Relaxed structures from a DFT study of the Si vacancy at the Si core of the Frank partial of vacancy type in SiC (P63mc)

They can include metastable forms and reference structures, such as a clean host or a free molecule. Learned potentials proposed many of the starting structures, and made any amorphous part.

The defect in the dipole's cell (C360Si359, charge +1, net moment 1 μB), relaxed in r2SCAN:
719
Lattice="15.9459 -19.0004 0.0069 16.0182 19.0004 0.1043 0 0 12.3107" pbc="T T T"
Si 19.473 -8.433 0.047
C 14.197 -6.489 0.049
C 21.251 -8.995 0.051
C 19.482 -6.544 0.068
Si 15.983 -5.928 0.066
Si 21.235 -5.864 0.072
C 16.035 -4.057 0.1
C 21.254 -3.995 0.09
C 10.711 -3.709 0.065
Si 17.798 -3.433 0.104
Si 12.551 -3.337 0.1
C 17.881 -1.558 0.142
Si 21.361 -0.893 0.143
C 21.171 0.919 0.111
C 8.989 2.863 0.118
C 19.462 3.441 0.135
Si 21.218 3.982 0.108
Si 16.027 4.06 0.145
C 10.687 5.603 0.114
Si 7.117 5.745 0.066
C 21.263 5.849 0.096
C 16.007 5.932 0.118
Si 12.455 6.373 0.116
Si 17.764 6.577 0.109
C 7.125 7.654 0.064
C 12.466 8.252 0.095
C 17.766 8.467 0.088
Si 10.658 8.679 0.086
Si 15.988 9.08 0.089
C 10.661 10.562 0.066
C 12.696 -1.511 0.181
Si 10.984 -0.871 0.231
Si 16.137 -0.932 0.153
C 16.13 0.934 0.185
Si 14.391 1.551 0.202
Si 19.499 1.584 0.2
C 14.292 3.41 0.157
Si 10.733 3.744 0.151
C 11.047 0.917 0.29
Si 9.226 1.023 0.396
Si 6.357 0.231 1.223
C 4.492 -0.357 1.347
C 8 -3.319 1.407
C 2.627 -2.901 1.447
Si 4.458 -2.306 1.42
Si 0.792 0.324 1.43
C 25.115 0.509 1.423
C 16.781 -16.753 1.473
C 18.616 -14.2 1.521
C 13.225 -14.044 1.505
Si 15.03 -13.488 1.516
Si 20.406 -13.518 1.548
C 15.037 -11.572 1.544
C 9.714 -11.124 1.52
Si 13.281 -10.826 1.537
C 7.942 -8.394 1.503
Si 11.513 -8.15 1.539
C 6.165 -5.676 1.477
Si 7.97 -5.225 1.463
C 30.89 -0.307 1.547
Si 27.186 0.545 1.513
C 6.349 2.285 1.479
Si 2.666 2.878 1.471
C 20.4 -11.587 1.574
Si 18.607 -10.995 1.561
C 18.598 -9.094 1.58
C 13.264 -8.935 1.556
C 23.923 -8.747 1.601
Si 16.831 -8.455 1.576
Si 22.117 -8.305 1.594
C 16.847 -6.565 1.601
C 22.118 -6.434 1.607
C 11.52 -6.269 1.556
Si 18.612 -5.932 1.61
Si 13.341 -5.832 1.59
Si 23.866 -5.711 1.6
C 18.653 -4.056 1.636
C 13.401 -3.984 1.634
C 23.847 -3.885 1.598
Si 15.185 -3.417 1.644
Si 20.402 -3.394 1.636
Si 9.819 -3.012 1.608
Si 25.502 -2.977 1.593
C 29.108 -2.934 1.574
Si 24.204 -1.121 1.56
C 27.352 2.515 1.576
Si 29.192 3.026 1.584
Si 8.038 3.306 1.631
C 22.058 3.393 1.649
Si 23.852 3.707 1.566
C 8.028 5.217 1.617
C 23.904 5.586 1.599
Si 25.732 5.975 1.601
Si 9.775 6.095 1.645
Si 20.41 6.503 1.639
C 9.795 7.98 1.627
Si 7.98 8.372 1.605
C 15.121 8.424 1.632
C 20.416 8.386 1.621
Si 23.986 8.717 1.611
Si 13.327 8.94 1.63
Si 18.652 9.078 1.624
C 13.318 10.84 1.609
C 18.641 10.976 1.606
Si 11.51 11.294 1.603
Si 22.2 11.414 1.603
Si 16.857 11.633 1.605
C 11.496 13.211 1.591
C 16.841 13.556 1.586
Si 13.217 14.082 1.585
Si 18.639 14.173 1.578
Si 14.973 16.752 1.561
C 15.283 -1.552 1.69
C 20.507 -1.526 1.672
Si 13.554 -0.916 1.718
Si 18.741 -0.926 1.682
C 18.708 0.939 1.738
Si 16.963 1.567 1.725
C 11.679 3.32 1.702
C 16.892 3.442 1.688
Si 13.408 3.99 1.692
Si 18.63 4.069 1.68
C 13.37 5.841 1.659
C 18.635 5.939 1.653
Si 15.122 6.538 1.654
C 9.953 -1.181 1.799
C 13.572 0.926 1.751
Si 11.831 1.506 1.803
C 8.767 -0.07 2.044
C 7.283 -0.56 2.61
Si 7.182 -2.511 2.9
Si 3.568 0.306 2.92
C 14.041 -16.692 3.013
Si 15.879 -16.096 3.018
C 15.911 -14.172 3.049
Si 12.377 -13.306 3.048
Si 8.845 -7.852 3.04
C 8.833 -5.953 3.019
Si 5.313 -4.947 3.008
C 5.346 -3.003 2.969
C 1.718 -0.324 2.958
Si 24.765 1.265 3.035
C 3.586 2.237 3.001
Si 5.405 2.908 3.027
Si 17.714 -13.554 3.063
C 17.715 -11.636 3.093
C 12.372 -11.395 3.071
Si 15.942 -10.968 3.087
Si 21.263 -10.885 3.121
Si 10.628 -10.577 3.06
C 15.936 -9.073 3.107
C 21.252 -8.994 3.128
C 10.597 -8.687 3.069
Si 14.179 -8.366 3.1
Si 19.473 -8.432 3.125
Si 24.797 -8.043 3.141
C 14.198 -6.489 3.126
C 19.483 -6.542 3.146
C 24.799 -6.169 3.139
Si 15.984 -5.928 3.143
Si 21.237 -5.863 3.149
Si 10.662 -5.573 3.094
Si 26.522 -5.276 3.136
C 10.711 -3.71 3.143
Si 22.997 -3.32 3.14
C 26.495 -3.341 3.13
Si 28.162 -2.346 3.11
C 23.18 -1.415 3.124
C 28.057 -0.269 3.062
Si 29.973 0.358 3.084
C 24.65 3.044 3.133
Si 26.567 3.321 3.134
C 5.382 4.871 3.079
C 26.58 5.226 3.144
Si 7.116 5.745 3.143
Si 23.064 6.312 3.144
C 7.125 7.654 3.141
C 23.073 8.189 3.148
C 10.661 10.562 3.144
C 21.303 10.844 3.143
C 15.973 10.982 3.147
Si 14.174 11.55 3.144
Si 19.537 11.587 3.141
C 14.147 13.493 3.126
C 19.528 13.507 3.121
Si 15.929 14.186 3.121
C 15.902 16.117 3.102
Si 17.729 16.75 3.088
C 16.036 -4.057 3.177
C 21.259 -3.993 3.165
Si 17.799 -3.432 3.18
Si 12.551 -3.337 3.177
C 17.883 -1.558 3.215
Si 16.139 -0.933 3.229
Si 21.403 -0.885 3.185
C 8.989 2.863 3.196
C 14.294 3.41 3.235
C 19.483 3.431 3.223
Si 10.733 3.744 3.229
Si 21.242 3.946 3.22
Si 16.029 4.059 3.224
C 10.687 5.603 3.192
C 21.274 5.827 3.176
C 16.008 5.932 3.197
Si 12.455 6.374 3.194
Si 17.765 6.576 3.189
C 12.466 8.253 3.173
C 17.766 8.466 3.167
Si 10.658 8.679 3.164
Si 21.318 8.953 3.155
Si 15.989 9.079 3.167
C 12.695 -1.512 3.258
Si 10.983 -0.871 3.309
C 16.132 0.932 3.261
Si 14.393 1.551 3.279
Si 19.59 1.577 3.252
C 11.046 0.917 3.367
C 21.324 0.92 3.45
Si 9.226 1.023 3.473
Si 6.356 0.231 4.301
C 4.492 -0.357 4.425
Si 7.97 -5.224 4.54
C 7.999 -3.319 4.484
C 2.627 -2.901 4.525
Si 4.458 -2.305 4.497
Si 0.794 0.325 4.508
C 25.349 0.42 4.539
Si 2.667 2.879 4.549
C 16.783 -16.752 4.551
C 18.616 -14.199 4.598
C 13.232 -14.038 4.583
Si 15.034 -13.485 4.593
Si 20.406 -13.517 4.625
C 15.039 -11.569 4.62
C 9.728 -11.103 4.599
Si 18.607 -10.994 4.639
Si 13.283 -10.824 4.614
C 13.264 -8.933 4.63
C 7.943 -8.391 4.578
Si 11.513 -8.15 4.615
C 11.52 -6.268 4.632
C 6.165 -5.675 4.554
Si 24.246 -1.127 4.644
C 30.895 -0.306 4.626
Si 27.259 0.517 4.617
C 6.348 2.285 4.557
Si 14.976 16.753 4.639
C 20.4 -11.587 4.651
C 18.598 -9.094 4.657
C 23.923 -8.747 4.678
Si 16.831 -8.454 4.653
Si 22.117 -8.305 4.672
C 16.847 -6.564 4.678
C 22.118 -6.434 4.685
Si 18.613 -5.932 4.687
Si 13.341 -5.833 4.666
Si 23.866 -5.715 4.679
C 18.655 -4.055 4.712
C 13.401 -3.984 4.711
C 23.848 -3.891 4.679
Si 15.186 -3.417 4.721
Si 20.404 -3.392 4.707
Si 9.819 -3.012 4.685
Si 25.508 -2.994 4.675
C 29.112 -2.935 4.652
C 20.514 -1.52 4.736
C 27.378 2.517 4.66
Si 29.202 3.031 4.665
Si 8.038 3.306 4.709
Si 23.866 3.81 4.698
C 8.027 5.217 4.695
C 23.931 5.645 4.676
C 13.37 5.841 4.737
C 18.637 5.933 4.73
Si 25.748 6.005 4.693
Si 9.775 6.095 4.722
Si 15.122 6.538 4.731
Si 20.41 6.503 4.716
C 9.795 7.98 4.705
Si 7.98 8.373 4.683
C 15.121 8.424 4.71
C 20.417 8.386 4.696
Si 23.99 8.721 4.687
Si 13.327 8.94 4.707
Si 18.653 9.078 4.7
C 13.318 10.841 4.686
C 18.641 10.976 4.684
Si 11.51 11.294 4.681
Si 22.201 11.416 4.679
Si 16.857 11.633 4.682
C 11.496 13.213 4.669
C 16.841 13.556 4.664
Si 13.219 14.082 4.663
Si 18.639 14.174 4.656
C 15.284 -1.553 4.766
Si 13.554 -0.916 4.794
Si 18.747 -0.928 4.752
C 13.573 0.926 4.826
C 18.731 0.937 4.795
Si 16.976 1.566 4.789
C 11.68 3.32 4.779
C 16.896 3.441 4.765
C 22.094 3.367 4.777
Si 13.409 3.99 4.769
Si 18.636 4.06 4.761
C 9.952 -1.181 4.877
Si 11.831 1.506 4.88
Si 22.207 1.534 4.968
C 8.766 -0.07 5.121
C 7.283 -0.56 5.688
C 5.346 -3.003 6.047
Si 7.182 -2.511 5.978
C 1.718 -0.324 6.038
Si 3.568 0.306 5.998
Si 24.498 1.275 5.982
C 14.046 -16.691 6.093
Si 15.88 -16.095 6.098
C 15.913 -14.171 6.127
Si 17.714 -13.554 6.141
Si 12.385 -13.293 6.128
Si 10.637 -10.567 6.141
C 10.599 -8.679 6.148
Si 8.846 -7.849 6.118
C 8.833 -5.951 6.096
Si 5.313 -4.946 6.086
C 3.586 2.238 6.079
Si 5.405 2.908 6.105
C 17.716 -11.635 6.17
C 12.382 -11.383 6.15
Si 15.942 -10.967 6.165
Si 21.263 -10.884 6.199
C 15.935 -9.072 6.185
C 21.251 -8.995 6.206
Si 14.178 -8.366 6.177
Si 19.473 -8.432 6.202
Si 24.797 -8.043 6.219
C 14.197 -6.488 6.203
C 19.482 -6.542 6.223
C 24.8 -6.17 6.218
Si 15.984 -5.928 6.22
Si 21.235 -5.862 6.226
Si 10.662 -5.573 6.171
Si 26.523 -5.275 6.217
C 21.256 -3.989 6.242
C 10.712 -3.709 6.22
Si 22.995 -3.317 6.217
C 26.5 -3.34 6.213
Si 28.169 -2.344 6.192
C 23.169 -1.411 6.198
C 28.092 -0.274 6.156
Si 29.981 0.356 6.172
C 24.71 3.096 6.195
Si 26.555 3.332 6.21
C 5.382 4.872 6.157
C 26.604 5.249 6.221
Si 7.116 5.745 6.221
Si 23.069 6.336 6.225
C 7.125 7.654 6.219
C 23.075 8.206 6.226
C 17.766 8.466 6.243
Si 10.658 8.679 6.241
Si 21.318 8.958 6.232
Si 15.989 9.08 6.244
C 10.662 10.562 6.221
C 21.302 10.847 6.22
C 15.973 10.983 6.225
Si 14.173 11.55 6.222
Si 19.537 11.589 6.219
C 14.147 13.494 6.205
C 19.528 13.508 6.199
Si 15.929 14.187 6.2
C 15.903 16.118 6.181
Si 17.729 16.751 6.167
C 16.036 -4.057 6.254
Si 17.8 -3.433 6.256
Si 12.551 -3.337 6.254
C 17.886 -1.558 6.288
C 12.695 -1.512 6.335
Si 16.141 -0.934 6.304
Si 21.368 -0.906 6.294
C 16.14 0.932 6.33
C 8.989 2.863 6.273
C 14.294 3.41 6.311
C 19.493 3.427 6.302
Si 10.733 3.744 6.306
Si 21.243 4.001 6.302
Si 16.029 4.058 6.3
C 10.687 5.603 6.269
C 16.008 5.931 6.273
C 21.273 5.857 6.26
Si 12.455 6.374 6.271
Si 17.765 6.575 6.265
C 12.466 8.253 6.25
Si 10.984 -0.871 6.386
C 11.046 0.917 6.444
C 21.292 0.921 6.45
Si 14.397 1.551 6.351
Si 19.551 1.558 6.356
Si 9.225 1.022 6.551
Si 6.356 0.231 7.379
C 4.492 -0.357 7.503
C 25.273 0.457 7.547
C 16.783 -16.752 7.63
C 6.165 -5.674 7.632
Si 7.971 -5.224 7.618
C 8 -3.318 7.562
C 2.627 -2.9 7.604
Si 4.458 -2.305 7.575
Si 0.794 0.325 7.589
C 6.348 2.285 7.635
Si 2.666 2.879 7.627
C 18.616 -14.199 7.676
C 13.234 -14.036 7.661
Si 15.034 -13.485 7.671
Si 20.406 -13.517 7.703
C 15.041 -11.568 7.698
C 20.4 -11.587 7.729
C 9.73 -11.097 7.676
Si 18.607 -10.995 7.717
Si 13.286 -10.82 7.693
C 18.598 -9.094 7.735
C 13.265 -8.93 7.71
Si 16.829 -8.455 7.731
C 7.944 -8.385 7.657
Si 22.117 -8.305 7.75
Si 11.514 -8.146 7.694
C 11.521 -6.266 7.711
Si 13.341 -5.832 7.745
C 29.113 -2.935 7.734
Si 24.236 -1.107 7.714
C 30.898 -0.306 7.709
Si 27.2 0.532 7.665
C 27.371 2.522 7.733
Si 29.194 3.03 7.741
Si 23.878 3.808 7.748
C 11.496 13.212 7.749
C 16.84 13.557 7.742
Si 13.219 14.084 7.742
Si 18.639 14.175 7.734
Si 14.976 16.753 7.719
C 23.923 -8.747 7.756
C 16.845 -6.566 7.756
C 22.117 -6.433 7.762
Si 18.61 -5.934 7.765
Si 23.865 -5.712 7.757
C 18.65 -4.06 7.791
C 13.402 -3.983 7.789
C 23.847 -3.888 7.756
Si 15.186 -3.417 7.798
Si 20.398 -3.401 7.791
Si 9.82 -3.012 7.763
Si 25.502 -2.981 7.753
C 15.284 -1.552 7.841
C 20.498 -1.539 7.825
Si 18.736 -0.933 7.835
Si 8.038 3.306 7.786
C 16.893 3.441 7.842
C 22.094 3.367 7.837
Si 13.407 3.99 7.845
Si 18.635 4.062 7.835
C 8.027 5.217 7.772
C 23.933 5.651 7.75
C 13.369 5.841 7.813
C 18.637 5.936 7.806
Si 25.754 6.009 7.763
Si 9.775 6.095 7.8
Si 15.121 6.538 7.808
Si 20.407 6.519 7.793
C 9.795 7.98 7.782
Si 7.98 8.373 7.761
C 15.121 8.424 7.787
C 20.414 8.397 7.774
Si 23.993 8.728 7.766
Si 13.327 8.94 7.785
Si 18.651 9.083 7.778
C 13.318 10.841 7.764
C 18.64 10.979 7.761
Si 11.51 11.295 7.759
Si 22.201 11.418 7.757
Si 16.856 11.635 7.76
Si 13.555 -0.916 7.87
C 13.573 0.926 7.9
C 18.702 0.932 7.884
Si 16.961 1.565 7.872
C 11.679 3.32 7.856
C 9.954 -1.181 7.954
Si 11.831 1.506 7.956
Si 22.173 1.524 8.018
C 8.767 -0.07 8.199
C 7.283 -0.56 8.766
Si 24.477 1.277 9.018
C 5.346 -3.003 9.125
Si 7.182 -2.51 9.056
C 1.717 -0.324 9.118
Si 3.567 0.306 9.077
C 14.041 -16.691 9.17
Si 15.876 -16.096 9.175
C 15.912 -14.172 9.206
Si 17.713 -13.554 9.219
Si 12.382 -13.295 9.203
C 17.716 -11.636 9.249
C 12.382 -11.384 9.227
Si 15.942 -10.968 9.243
Si 10.637 -10.566 9.218
C 10.599 -8.678 9.228
Si 8.846 -7.849 9.198
C 8.833 -5.951 9.175
Si 5.313 -4.946 9.164
C 28.056 -0.269 9.221
Si 29.962 0.357 9.244
C 3.585 2.238 9.158
Si 5.405 2.908 9.183
C 5.381 4.871 9.235
Si 17.729 16.751 9.246
Si 21.263 -10.885 9.276
C 15.935 -9.073 9.264
C 21.251 -8.995 9.284
Si 14.178 -8.365 9.257
Si 19.472 -8.433 9.28
Si 24.797 -8.043 9.297
C 14.197 -6.488 9.282
C 19.481 -6.544 9.301
C 24.799 -6.169 9.295
Si 15.983 -5.928 9.298
Si 21.235 -5.865 9.305
Si 10.662 -5.573 9.251
Si 26.521 -5.274 9.293
C 16.034 -4.058 9.332
C 21.254 -3.996 9.322
C 10.712 -3.709 9.298
Si 17.796 -3.435 9.336
Si 12.552 -3.337 9.332
Si 22.99 -3.317 9.293
C 26.494 -3.34 9.289
Si 28.158 -2.338 9.267
C 23.157 -1.418 9.274
C 24.698 3.095 9.263
Si 26.545 3.329 9.277
C 26.601 5.248 9.296
C 10.687 5.603 9.347
Si 7.116 5.745 9.299
C 16.005 5.933 9.349
C 21.27 5.862 9.33
Si 23.069 6.337 9.297
Si 12.455 6.373 9.349
Si 17.762 6.578 9.34
C 7.125 7.654 9.297
C 23.074 8.208 9.303
C 12.466 8.253 9.328
C 17.765 8.468 9.32
Si 10.658 8.679 9.319
Si 21.318 8.961 9.31
Si 15.988 9.08 9.321
C 10.661 10.562 9.299
C 21.303 10.849 9.299
C 15.973 10.983 9.303
Si 14.173 11.551 9.3
Si 19.537 11.589 9.297
C 14.147 13.494 9.284
C 19.528 13.508 9.277
Si 15.929 14.188 9.278
C 15.902 16.118 9.26
C 17.878 -1.561 9.37
C 12.697 -1.511 9.413
Si 16.135 -0.934 9.383
Si 21.359 -0.909 9.373
C 16.124 0.931 9.409
Si 14.388 1.551 9.43
Si 19.533 1.559 9.436
C 8.989 2.862 9.351
C 14.29 3.41 9.388
C 19.487 3.43 9.376
Si 10.733 3.744 9.384
Si 21.239 4.006 9.36
Si 16.024 4.06 9.375
Si 10.985 -0.871 9.463
C 11.048 0.917 9.521
C 21.273 0.921 9.496
Si 9.227 1.023 9.628
Si 6.357 0.231 10.457
C 8 -3.318 10.64
C 4.493 -0.357 10.581
C 25.245 0.462 10.621
C 16.78 -16.753 10.708
C 13.229 -14.039 10.738
Si 15.031 -13.487 10.749
C 7.943 -8.39 10.737
C 6.165 -5.675 10.711
Si 7.971 -5.224 10.696
C 2.628 -2.901 10.681
Si 4.458 -2.306 10.653
Si 0.788 0.325 10.667
Si 27.173 0.534 10.733
C 6.349 2.285 10.712
Si 2.665 2.878 10.705
C 18.615 -14.2 10.754
Si 20.406 -13.518 10.781
C 15.039 -11.57 10.777
C 20.4 -11.587 10.807
C 9.728 -11.101 10.752
Si 18.607 -10.995 10.795
Si 13.284 -10.822 10.771
C 18.597 -9.095 10.813
C 13.264 -8.932 10.789
C 23.923 -8.747 10.834
Si 16.829 -8.456 10.809
Si 22.117 -8.306 10.828
Si 11.513 -8.15 10.774
C 16.845 -6.566 10.834
C 22.117 -6.435 10.841
C 11.52 -6.268 10.791
Si 18.61 -5.935 10.843
Si 13.34 -5.833 10.823
Si 23.864 -5.712 10.834
C 23.843 -3.889 10.833
Si 9.82 -3.012 10.84
Si 25.498 -2.982 10.829
C 29.107 -2.932 10.81
Si 24.227 -1.111 10.783
C 30.882 -0.306 10.786
C 27.363 2.519 10.807
Si 29.187 3.027 10.815
Si 23.87 3.812 10.809
C 23.93 5.651 10.825
Si 25.751 6.006 10.836
Si 7.98 8.373 10.838
Si 23.991 8.721 10.845
C 13.318 10.84 10.842
C 18.64 10.978 10.839
Si 11.509 11.294 10.836
Si 22.201 11.416 10.836
Si 16.856 11.634 10.838
C 11.495 13.212 10.825
C 16.841 13.557 10.819
Si 13.216 14.084 10.819
Si 18.639 14.174 10.812
Si 14.97 16.753 10.797
C 18.648 -4.06 10.869
C 13.401 -3.983 10.867
Si 15.185 -3.417 10.877
Si 20.396 -3.402 10.869
C 15.284 -1.552 10.923
C 20.492 -1.539 10.904
Si 18.731 -0.93 10.914
Si 16.944 1.567 10.947
Si 8.039 3.306 10.864
C 11.679 3.32 10.935
C 16.884 3.443 10.916
C 22.084 3.383 10.892
Si 13.408 3.99 10.924
Si 18.622 4.068 10.904
C 8.028 5.217 10.85
C 13.37 5.841 10.892
C 18.632 5.94 10.88
Si 9.775 6.095 10.877
Si 15.121 6.538 10.886
Si 20.404 6.515 10.866
C 9.795 7.98 10.86
C 15.121 8.424 10.865
C 20.414 8.394 10.852
Si 13.327 8.94 10.863
Si 18.651 9.081 10.856
C 9.954 -1.181 11.032
Si 13.554 -0.915 10.95
C 13.573 0.927 10.982
C 18.677 0.935 10.956
Si 11.831 1.506 11.036
Si 22.15 1.55 11.062
C 8.768 -0.07 11.276
C 7.284 -0.56 11.843
Si 7.182 -2.511 12.134
Si 24.416 1.285 12.072
C 14.034 -16.693 12.247
Si 5.313 -4.947 12.242
C 5.346 -3.003 12.202
C 1.717 -0.325 12.193
Si 3.567 0.306 12.153
C 3.585 2.237 12.234
Si 15.875 -16.097 12.252
C 15.909 -14.173 12.283
Si 17.712 -13.555 12.297
Si 12.377 -13.3 12.28
C 17.715 -11.636 12.327
C 12.377 -11.389 12.305
Si 15.941 -10.969 12.321
Si 10.63 -10.577 12.296
C 15.935 -9.074 12.342
C 10.597 -8.686 12.308
Si 14.178 -8.367 12.335
Si 8.845 -7.852 12.276
C 8.833 -5.953 12.253
Si 10.662 -5.573 12.328
Si 28.151 -2.345 12.345
C 28.02 -0.271 12.3
Si 29.958 0.359 12.324
Si 5.405 2.908 12.26
C 24.692 3.081 12.324
Si 26.535 3.321 12.343
C 5.381 4.871 12.313
C 15.902 16.117 12.336
Si 17.728 16.75 12.322
Si 21.263 -10.885 12.354
Si 24.797 -8.043 12.374
C 24.799 -6.17 12.372
Si 26.52 -5.276 12.37
Si 22.988 -3.315 12.369
C 26.492 -3.343 12.365
C 23.153 -1.412 12.351
C 26.593 5.236 12.373
Si 23.062 6.314 12.376
C 23.073 8.191 12.383
Si 21.318 8.954 12.389
C 21.303 10.844 12.377
C 15.973 10.982 12.38
Si 14.173 11.55 12.377
Si 19.537 11.587 12.375
C 14.147 13.493 12.36
C 19.528 13.507 12.354
Si 15.929 14.187 12.355
